Relaxed surfaces of Ba2PdGe3 (Fmmm)

Miller indices refer to the conventional cell with roughly a = 8.8 Å, b = 9.9 Å, c = 15.3 Å. A slab's termination, or an adsorbate's site, needn't be the most stable one. Unless it was free, the lattice is the bulk crystal's, which may come from another functional.

A (111) slab with H added as an adsorbate (Ba8Ge12HPd4), relaxed in RPBE with the first 16 atoms held:
25
Lattice="6.7 0 0 -2.9626 8.4097 0 0 0 25.9999" pbc="T T F"
Ge -1.668 6.503 6.754
Pd 0.124 2.414 7.103
Ba 1.82 7.736 7.125
Ba 3.259 3.535 7.17
Ge -0.066 4.821 7.648
Ge 1.488 0.419 7.653
Ge 1.532 5.263 9.646
Ge 2.997 1.072 9.658
Ba -0.386 2.231 10.231
Ba -1.892 6.441 10.317
Pd 2.997 3.412 10.704
Ge 1.483 7.628 10.733
Ge 4.442 3.924 12.767
Pd 2.929 8.14 12.796
Ba 1.118 5.111 13.183
Ba 2.574 0.912 13.268
Ge 5.904 2.079 13.819
Ge 4.376 6.28 13.86
Ge 0.705 2.647 15.801
Ge -0.753 6.796 15.815
Ba 2.68 8.049 16.419
Pd 2.322 0.823 16.492
Ba 4.098 3.809 16.48
Ge 0.844 5.041 16.658
H 3.776 1.318 17.307

A (111) slab with H added as an adsorbate (Ba8Ge12HPd4), relaxed in RPBE with the first 16 atoms held:
25
Lattice="6.7 0 0 -2.9626 8.4097 0 0 0 25.9999" pbc="T T F"
Ge -1.668 6.503 6.754
Pd 0.124 2.414 7.103
Ba 1.82 7.736 7.125
Ba 3.259 3.535 7.17
Ge -0.066 4.821 7.648
Ge 1.488 0.419 7.653
Ge 1.532 5.263 9.646
Ge 2.997 1.072 9.658
Ba -0.386 2.231 10.231
Ba -1.892 6.441 10.317
Pd 2.997 3.412 10.704
Ge 1.483 7.628 10.733
Ge 4.442 3.924 12.767
Pd 2.929 8.14 12.796
Ba 1.118 5.111 13.183
Ba 2.574 0.912 13.268
Ge 5.939 2.096 13.803
Ge 4.389 6.281 13.869
Ge -0.646 6.758 15.764
Ge 0.644 2.732 16.019
Pd 2.154 0.77 16.305
Ba 2.68 8.078 16.3
Ba 4.129 3.846 16.356
Ge 0.882 5.173 16.837
H -0.54 2.303 17.119

A (111) slab with H added as an adsorbate (Ba8Ge12HPd4), relaxed in RPBE with the first 16 atoms held:
25
Lattice="6.7 0 0 -2.9626 8.4097 0 0 0 25.9999" pbc="T T F"
Ge -1.668 6.503 6.754
Pd 0.124 2.414 7.103
Ba 1.82 7.736 7.125
Ba 3.259 3.535 7.17
Ge -0.066 4.821 7.648
Ge 1.488 0.419 7.653
Ge 1.532 5.263 9.646
Ge 2.997 1.072 9.658
Ba -0.386 2.231 10.231
Ba -1.892 6.441 10.317
Pd 2.997 3.412 10.704
Ge 1.483 7.628 10.733
Ge 4.442 3.924 12.767
Pd 2.929 8.14 12.796
Ba 1.118 5.111 13.183
Ba 2.574 0.912 13.268
Ge 5.928 2.089 13.834
Ge 4.456 6.306 13.821
Ge 0.55 2.585 15.982
Ge -0.936 6.722 15.986
Ba 4.099 3.794 16.332
Ba 2.578 8.024 16.305
Ge 0.888 5.033 16.436
Pd 2.087 0.726 16.462
H 1.146 5.129 18.014

A (111) slab with N added as an adsorbate (Ba8Ge12NPd4), relaxed in RPBE with the first 16 atoms held:
25
Lattice="6.7 0 0 -2.9626 8.4097 0 0 0 25.9999" pbc="T T F"
Ge -1.668 6.503 6.754
Pd 0.124 2.414 7.103
Ba 1.82 7.736 7.125
Ba 3.259 3.535 7.17
Ge -0.066 4.821 7.648
Ge 1.488 0.419 7.653
Ge 1.532 5.263 9.646
Ge 2.997 1.072 9.658
Ba -0.386 2.231 10.231
Ba -1.892 6.441 10.317
Pd 2.997 3.412 10.704
Ge 1.483 7.628 10.733
Ge 4.442 3.924 12.767
Pd 2.929 8.14 12.796
Ba 1.118 5.111 13.183
Ba 2.574 0.912 13.268
Ge 5.973 2.04 13.823
Ge 4.421 6.3 13.844
N 5.627 1.988 15.741
Ge -0.674 6.723 15.798
Ge 0.739 2.71 15.999
Pd 2.139 0.705 16.4
Ba 4.097 3.846 16.428
Ba 2.74 7.983 16.464
Ge 0.763 5.089 16.919

A (111) slab with N added as an adsorbate (Ba8Ge12NPd4), relaxed in RPBE with the first 16 atoms held:
25
Lattice="6.7 0 0 -2.9626 8.4097 0 0 0 25.9999" pbc="T T F"
Ge -1.668 6.503 6.754
Pd 0.124 2.414 7.103
Ba 1.82 7.736 7.125
Ba 3.259 3.535 7.17
Ge -0.066 4.821 7.648
Ge 1.488 0.419 7.653
Ge 1.532 5.263 9.646
Ge 2.997 1.072 9.658
Ba -0.386 2.231 10.231
Ba -1.892 6.441 10.317
Pd 2.997 3.412 10.704
Ge 1.483 7.628 10.733
Ge 4.442 3.924 12.767
Pd 2.929 8.14 12.796
Ba 1.118 5.111 13.183
Ba 2.574 0.912 13.268
Ge 5.865 2.048 13.848
Ge 4.373 6.293 13.84
Ge -0.765 6.81 15.747
Ge 0.677 2.615 15.786
Pd 2.011 0.708 16.503
Ba 3.947 3.84 16.557
Ba 2.562 7.904 16.589
Ge 0.643 4.958 16.764
N 2.247 5.519 17.329
